Relaxed structures: MnCu4S5

Films of MnCu4S5 with (100) faces were cut to different thicknesses. Each has the bulk's composition, and bare surfaces. Indices refer to the conventional cell of the ordered crystal (I-4). On the cubic axes of the simpler crystal in which Mn and Cu aren't told apart, (100) is of the type {310}. The in-plane lattice was held at the bulk's, and all atoms relaxed.

MnCu4S5 (I-4), spin-polarized, relaxed in PBEsol:
{"group": "I-4", "cell": {"a": 8.088, "c": 5.121}, "sites": [["Cu", "8g", 0.0994, 0.3, 0.5012], ["Mn", "2a", 0, 0, 0], ["S", "2d", 0, 0.5, 0.75], ["S", "8g", 0.0953, 0.8073, 0.238]]}

The (100) surface of MnCu4S5 (I-4), 4.0 Å film, spin-polarized, relaxed in PBEsol:
10
Lattice="8.0884 0 0 0 5.1214 0 0 0 16.2358" pbc="T T F"
S 2.689 1.409 6.716
S 5.166 3.525 6.77
Cu 1.418 2.632 8.009
Cu 5.997 5.11 8.034
Mn 4.044 2.355 8.118
S 0 4.3 8.118
Cu 6.67 2.632 8.227
Cu 2.091 5.11 8.202
S 5.399 1.409 9.52
S 2.923 3.525 9.466

The (100) surface of MnCu4S5 (I-4), 4.0 Å film, spin-polarized, relaxed in r2SCAN (doubtful):
10
Lattice="8.2163 0 0 0 5.2711 0 0 0 16.2358" pbc="T T F"
S 2.614 1.478 6.745
S 5.271 3.602 6.749
Cu 1.398 2.78 8.026
Mn 4.108 2.376 8.118
S 0 4.452 8.118
Cu 6.009 5.198 8.05
Cu 6.818 2.78 8.21
Cu 2.207 5.198 8.185
S 5.602 1.478 9.49
S 2.945 3.602 9.487

The (100) surface of MnCu4S5 (I-4), 8.1 Å film, spin-polarized, relaxed in PBEsol:
20
Lattice="8.0884 0 0 0 5.1214 0 0 0 20.2803" pbc="T T F"
S 4.591 3.94 6.798
S 2.823 1.159 7.207
S 8.047 4.034 7.763
Mn 4.055 2.562 8.201
Cu 1.561 2.667 8.162
Cu 5.979 4.473 8.385
Cu 1.582 0.101 8.751
S 5.637 1.449 9.06
Cu 7.464 2.712 9.57
S 3.169 3.789 9.734
S 0.875 1.229 10.546
Cu 4.668 0.151 10.71
S 6.496 4.01 11.22
Cu 2.462 2.662 11.529
Cu 6.154 1.912 11.895
Mn 8.077 0.001 12.079
Cu 2.483 0.106 12.118
S 4.085 1.474 12.518
S 1.221 3.72 13.073
S 7.542 1.379 13.482

The (100) surface of MnCu4S5 (I-4), 8.1 Å film, spin-polarized, relaxed in r2SCAN:
20
Lattice="8.2163 0 0 0 5.2711 0 0 0 20.2803" pbc="T T F"
S 4.681 3.957 6.548
S 2.73 1.304 7.253
Cu 6.209 4.755 7.821
S 0.066 4.12 7.872
Mn 4.194 2.628 8.1
Cu 1.576 2.691 8.528
Cu 1.686 0.092 8.829
S 5.771 1.359 8.936
Cu 7.389 2.844 9.549
S 3.329 3.923 9.726
S 0.779 1.287 10.554
Cu 4.936 0.209 10.731
S 6.553 3.995 11.344
Cu 2.422 2.728 11.451
Cu 2.532 0.055 11.752
Mn 8.131 5.264 12.18
S 4.043 1.484 12.409
Cu 6.115 2.12 12.459
S 1.378 3.94 13.028
S 7.644 1.321 13.732

The (100) surface of MnCu4S5 (I-4), 12.1 Å film, spin-polarized, relaxed in PBEsol:
30
Lattice="8.0884 0 0 0 5.1214 0 0 0 24.3248" pbc="T T F"
S 4.487 3.918 6.725
S 2.784 1.141 7.278
S 0.015 4.067 7.789
Mn 4.055 2.552 8.188
Cu 5.996 4.46 8.174
Cu 1.561 2.658 8.292
Cu 1.6 0.101 8.9
S 5.703 1.434 8.903
Cu 7.428 2.742 9.565
S 3.194 3.765 9.755
Cu 4.876 0.034 10.479
S 0.754 1.274 10.609
S 6.558 3.911 11.325
Cu 2.429 2.539 11.481
Mn 0 0.015 12.162
S 4.044 1.212 12.162
Cu 5.66 2.539 12.844
S 1.531 3.911 13
S 7.334 1.274 13.716
Cu 3.212 0.034 13.846
S 4.894 3.765 14.57
Cu 0.66 2.742 14.76
Cu 6.489 0.101 15.424
S 2.385 1.434 15.421
Cu 6.527 2.658 16.033
Mn 4.033 2.552 16.137
Cu 2.092 4.46 16.151
S 8.073 4.067 16.536
S 5.305 1.141 17.047
S 3.601 3.918 17.599

The (100) surface of MnCu4S5 (I-4), 12.1 Å film, spin-polarized, relaxed in r2SCAN:
30
Lattice="8.2163 0 0 0 5.2711 0 0 0 24.3248" pbc="T T F"
S 4.699 3.922 6.475
S 2.711 1.289 7.211
Cu 6.178 4.746 7.799
S 0.05 4.154 7.902
Mn 4.166 2.628 8.028
Cu 1.512 2.638 8.471
S 5.775 1.395 8.849
Cu 1.714 0.077 8.869
Cu 7.406 2.818 9.59
S 3.32 3.884 9.667
Cu 4.952 0.053 10.508
S 0.791 1.384 10.492
S 6.558 3.979 11.343
Cu 2.493 2.615 11.409
Mn 0 0.025 12.162
S 4.108 1.286 12.162
Cu 5.723 2.615 12.916
S 1.658 3.979 12.981
Cu 3.265 0.053 13.817
S 7.425 1.384 13.833
Cu 0.811 2.818 14.735
S 4.896 3.884 14.658
Cu 6.502 0.077 15.456
S 2.441 1.395 15.476
Cu 6.704 2.638 15.854
Mn 4.05 2.628 16.297
S 8.166 4.154 16.423
Cu 2.038 4.746 16.525
S 5.505 1.289 17.114
S 3.517 3.922 17.85

The (100) surface of MnCu4S5 (I-4), 16.2 Å film, spin-polarized, relaxed in PBEsol:
40
Lattice="8.0884 0 0 0 5.1214 0 0 0 28.3692" pbc="T T F"
S 4.512 3.898 6.695
S 2.753 1.159 7.27
S 0.002 4.045 7.805
Mn 4.047 2.554 8.163
Cu 5.985 4.475 8.171
Cu 1.556 2.652 8.347
Cu 1.591 0.087 8.889
S 5.682 1.437 8.91
Cu 7.402 2.743 9.584
S 3.223 3.786 9.731
Cu 4.894 0.053 10.513
S 0.742 1.263 10.598
Cu 2.426 2.543 11.427
S 6.543 3.894 11.357
Mn 8.073 0.011 12.157
S 4.049 1.255 12.164
Cu 5.661 2.558 12.937
S 1.543 3.917 12.95
S 7.295 1.214 13.726
Cu 3.249 5.107 13.792
Cu 0.795 2.547 14.577
S 4.838 3.775 14.643
S 2.501 1.357 15.419
Cu 6.472 5.119 15.432
Mn 4.059 2.571 16.212
S 8.084 3.816 16.205
Cu 1.618 5.104 16.942
S 5.59 1.334 17.012
S 3.302 3.824 17.772
Cu 7.238 2.613 17.856
S 0.822 1.226 18.638
Cu 4.73 0.183 18.785
Cu 2.453 2.648 19.48
S 6.451 3.998 19.46
Cu 2.489 0.091 20.022
Cu 6.148 1.914 20.198
Mn 8.086 5.115 20.206
S 4.043 1.484 20.564
S 1.292 3.72 21.099
S 7.62 1.338 21.675

The (100) surface of MnCu4S5 (I-4), 16.2 Å film, spin-polarized, relaxed in r2SCAN (doubtful):
40
Lattice="8.2163 0 0 0 5.2711 0 0 0 28.3692" pbc="T T F"
S 4.709 3.924 6.449
S 2.723 1.284 7.185
Cu 6.196 4.735 7.772
S 0.066 4.139 7.863
Mn 4.178 2.623 7.999
Cu 1.532 2.633 8.462
Cu 1.724 0.064 8.834
S 5.782 1.382 8.822
Cu 7.414 2.804 9.549
S 3.336 3.888 9.641
Cu 4.966 0.061 10.501
S 0.798 1.369 10.457
S 6.561 3.959 11.3
Cu 2.485 2.624 11.365
Mn 8.195 0.02 12.127
S 4.109 1.312 12.134
Cu 5.722 2.635 12.943
S 1.648 3.98 12.945
Cu 3.292 0.024 13.771
S 7.386 1.345 13.778
Cu 0.816 2.66 14.599
S 4.938 3.981 14.591
S 2.46 1.344 15.424
Cu 6.603 5.27 15.426
Mn 4.129 2.655 16.243
S -0.001 3.947 16.236
Cu 1.623 5.26 17.004
S 5.763 1.323 17.069
Cu 7.358 2.697 17.868
S 3.31 4.005 17.913
S 0.772 1.252 18.729
Cu 4.91 0.169 18.82
Cu 2.384 2.699 19.536
S 6.542 4.018 19.547
Cu 2.576 5.268 19.907
Mn 8.147 5.258 20.37
S 4.043 1.504 20.506
Cu 6.128 2.1 20.597
S 1.385 3.92 21.184
S 7.616 1.289 21.92
